Relaxed point defects in Dy2O3 (C2/m)

Each is one defect in a periodic cell, named by the atoms that it adds and removes. Nearby atoms may have rearranged, and its site needn't be the most stable one. Unless it was free, the lattice is the bulk crystal's, which may come from another functional.

One interstitial K atom (Dy30KO45), relaxed in r2SCAN with the lattice free:
76
Lattice="-1.4901 0 8.5322 6.9668 8.7569 0.0192 -2.9802 17.5139 17.0644" pbc="T T T"
Dy 2.504 3.467 1.174
O 6.07 8.754 2.964
O 3.386 6.978 3.399
Dy 1.153 3.484 4.149
Dy 4.353 8.754 4.624
O 1.94 5.215 5.321
O 1.922 8.754 5.39
O -0.57 3.467 5.579
O 4.116 7.031 6.207
O 4.116 10.477 6.207
Dy -0.765 5.217 6.893
Dy -0.741 1.752 6.955
Dy 2.989 8.754 7.401
Dy 3.025 12.253 7.362
O 0.972 5.161 8.222
O 0.945 8.754 8.286
O 5.436 8.754 8.532
O 5.466 12.224 8.53
O -1.403 6.936 8.552
O 3.023 14.03 8.76
O 2.939 6.942 8.859
O 2.939 10.566 8.859
Dy 0.695 6.86 9.572
Dy 0.695 10.648 9.572
Dy 4.861 10.53 10.057
Dy 4.681 13.956 10.174
Dy 4.646 17.511 10.259
K 2.411 8.754 10.443
O -0.139 5.162 10.888
O -0.185 8.754 10.922
O -0.139 12.346 10.888
O 4.58 12.193 11.472
O 4.631 15.704 11.493
O 4.631 19.318 11.493
O 2.145 14 11.692
O 1.896 10.531 11.931
Dy -0.288 7 12.703
Dy -0.288 10.509 12.703
Dy -0.337 14.024 12.681
Dy 2.836 12.241 12.916
Dy 2.879 15.745 12.904
Dy 2.879 19.277 12.904
O 0.504 15.778 13.801
O 0.449 12.294 13.853
O -2.076 6.995 14.141
O -2.076 10.513 14.141
O -2.061 14.041 14.112
O 2.629 13.998 14.644
O 2.645 17.511 14.627
O 2.629 21.024 14.644
Dy -2.235 8.754 15.437
Dy -2.255 12.291 15.425
Dy -2.231 15.756 15.487
Dy 1.543 15.757 15.848
Dy 1.543 19.265 15.848
O -0.518 12.347 16.755
O -0.473 15.789 16.795
O -0.473 19.233 16.795
O -2.893 10.572 17.084
O 3.976 22.798 17.063
O 1.59 17.511 17.258
O 1.533 20.992 17.292
Dy -0.476 14.042 18.238
Dy -0.416 17.511 18.242
Dy 3.371 24.492 18.59
Dy 3.191 21.066 18.706
O -1.543 15.8 19.461
O -1.543 19.223 19.461
O 3.09 22.829 20.005
O 0.848 17.511 20.138
O 0.655 21.022 20.224
Dy -1.873 17.511 21.206
Dy 1.346 22.781 21.448
O -0.986 19.244 22.333
O -3.528 17.511 22.685
Dy 0.045 22.769 24.426
